Relaxed structures: P4/nmm PrOI(001) on F-43m GaAs(110)

4 cells of PrOI(001) on 3 of GaAs(110), with [110] along [001]; the film is strained by +3.2% and −2.7% in the plane and +0.6% along its normal. The learned potential PET-MAD placed the film on the substrate, for up to three pairs of terminations. DFT then relaxed up to 6 Å on each side of the interface, with the rest of the substrate held and the rest of the film rigid, and the same atoms of each slab alone.

The interface (36 As, 36 Ga, 16 I, 16 O and 16 Pr atoms), relaxed in r2SCAN+rVV10:
120
Lattice="0 5.6497 0 -11.9848 0 0 0 0 56" pbc="T T F"
As -7.998 1.229 7.185
As -4.003 1.229 7.185
As -0.008 1.229 7.185
Ga -9.995 2.421 7.854
Ga -6 2.421 7.854
Ga -2.005 2.421 7.854
Ga -7.991 0.015 9.338
Ga -3.996 0.015 9.338
Ga -0.001 0.015 9.338
As -9.99 4.246 9.438
As -5.995 4.246 9.438
As -2 4.246 9.438
As -7.991 1.387 11.404
As -3.996 1.387 11.404
As -0.001 1.387 11.404
Ga -9.987 2.811 11.436
Ga -5.992 2.811 11.436
Ga -1.998 2.811 11.436
Ga -7.99 0 13.418
Ga -3.995 0 13.418
Ga 0 0 13.418
As -9.987 4.237 13.418
As -5.992 4.237 13.418
As -1.997 4.237 13.418
As -7.99 1.412 15.415
As -3.995 1.412 15.415
As 0 1.412 15.415
Ga -9.987 2.825 15.415
Ga -5.992 2.825 15.415
Ga -1.997 2.825 15.415
Ga -7.99 0 17.413
Ga -3.995 0 17.413
Ga 0 0 17.413
As -9.987 4.237 17.413
As -5.992 4.237 17.413
As -1.997 4.237 17.413
As -7.99 1.412 19.41
As -3.995 1.412 19.41
As 0 1.412 19.41
Ga -9.987 2.825 19.41
Ga -5.992 2.825 19.41
Ga -1.997 2.825 19.41
Ga -7.99 0 21.408
Ga -3.995 0 21.408
Ga 0 0 21.408
As -9.987 4.237 21.408
As -5.992 4.237 21.408
As -1.997 4.237 21.408
As -7.99 1.412 23.405
As -3.995 1.412 23.405
As 0 1.412 23.405
Ga -9.987 2.825 23.405
Ga -5.992 2.825 23.405
Ga -1.997 2.825 23.405
As -9.984 4.215 25.426
As -5.994 4.213 25.43
As -1.997 4.22 25.415
Ga -11.98 5.636 25.384
Ga -7.988 5.641 25.392
Ga -4 5.637 25.386
As -11.983 1.416 27.388
As -7.99 1.428 27.398
As -3.994 1.419 27.392
Ga -9.991 2.847 27.49
Ga -5.989 2.848 27.499
Ga -1.995 2.838 27.46
Ga -3.99 5.241 28.972
Ga -0.001 5.237 28.968
Ga -7.991 5.255 28.983
As -1.995 4.028 29.615
As -9.988 4.056 29.646
As -5.992 4.067 29.654
I -11.279 2.099 33.155
I -5.258 2.094 33.172
I -8.257 4.94 33.174
I -2.286 4.951 33.225
Pr -8.268 2.107 35.073
Pr -2.277 2.107 35.082
Pr -11.265 4.933 35.075
Pr -5.272 4.933 35.078
O -9.766 0.695 36.249
O -9.766 3.519 36.246
O -6.772 3.519 36.249
O -6.772 0.695 36.253
O -3.776 0.696 36.261
O -0.775 0.696 36.257
O -3.776 3.52 36.257
O -0.775 3.52 36.253
Pr -11.265 2.108 37.43
Pr -5.272 2.108 37.43
Pr -8.268 4.933 37.43
Pr -2.276 4.933 37.43
I -8.268 2.103 39.307
I -2.276 2.103 39.307
I -11.264 4.928 39.307
I -5.272 4.928 39.307
I -11.265 2.104 42.511
I -5.273 2.104 42.511
I -8.269 4.929 42.511
I -2.277 4.929 42.511
Pr -8.27 2.105 44.39
Pr -2.277 2.105 44.39
Pr -11.266 4.93 44.39
Pr -5.273 4.93 44.39
O -9.77 0.691 45.598
O -6.769 0.69 45.601
O -3.777 0.691 45.598
O -0.777 0.69 45.601
O -9.765 3.515 45.601
O -6.774 3.516 45.598
O -3.773 3.515 45.601
O -0.781 3.516 45.598
Pr -11.267 2.103 46.801
Pr -5.274 2.103 46.801
Pr -8.271 4.928 46.801
Pr -2.278 4.928 46.801
I -8.269 2.101 48.739
I -2.277 2.101 48.739
I -11.266 4.925 48.739
I -5.273 4.925 48.739

The strained slab of P4/nmm PrOI(001) alone (16 I, 16 O and 16 Pr atoms), relaxed in r2SCAN+rVV10:
48
Lattice="0 5.6497 0 -11.9848 0 0 0 0 28.8" pbc="T T F"
I -11.265 2.103 6.671
I -5.273 2.103 6.671
I -8.269 4.928 6.671
I -2.276 4.928 6.671
Pr -8.269 2.103 8.567
Pr -2.276 2.103 8.567
Pr -11.265 4.928 8.567
Pr -5.272 4.928 8.567
O -9.767 0.691 9.743
O -6.771 0.691 9.743
O -3.774 0.691 9.744
O -0.778 0.691 9.743
O -9.767 3.516 9.743
O -6.771 3.515 9.744
O -3.774 3.516 9.743
O -0.778 3.515 9.743
Pr -11.265 2.103 10.92
Pr -5.273 2.103 10.92
Pr -8.269 4.928 10.92
Pr -2.276 4.928 10.92
I -8.269 2.099 12.797
I -2.276 2.099 12.797
I -11.265 4.924 12.797
I -5.272 4.924 12.797
I -11.266 2.1 16.001
I -5.273 2.1 16.001
I -8.269 4.924 16.001
I -2.277 4.924 16.001
Pr -8.27 2.101 17.88
Pr -2.278 2.101 17.88
Pr -11.266 4.926 17.88
Pr -5.274 4.926 17.88
O -9.77 0.686 19.088
O -6.77 0.686 19.091
O -3.778 0.686 19.088
O -0.777 0.686 19.091
O -9.766 3.511 19.091
O -6.774 3.511 19.088
O -3.773 3.511 19.091
O -0.782 3.511 19.088
Pr -11.267 2.099 20.292
Pr -5.275 2.099 20.292
Pr -8.271 4.923 20.292
Pr -2.279 4.923 20.292
I -8.27 2.096 22.229
I -2.277 2.096 22.229
I -11.266 4.921 22.229
I -5.274 4.921 22.229
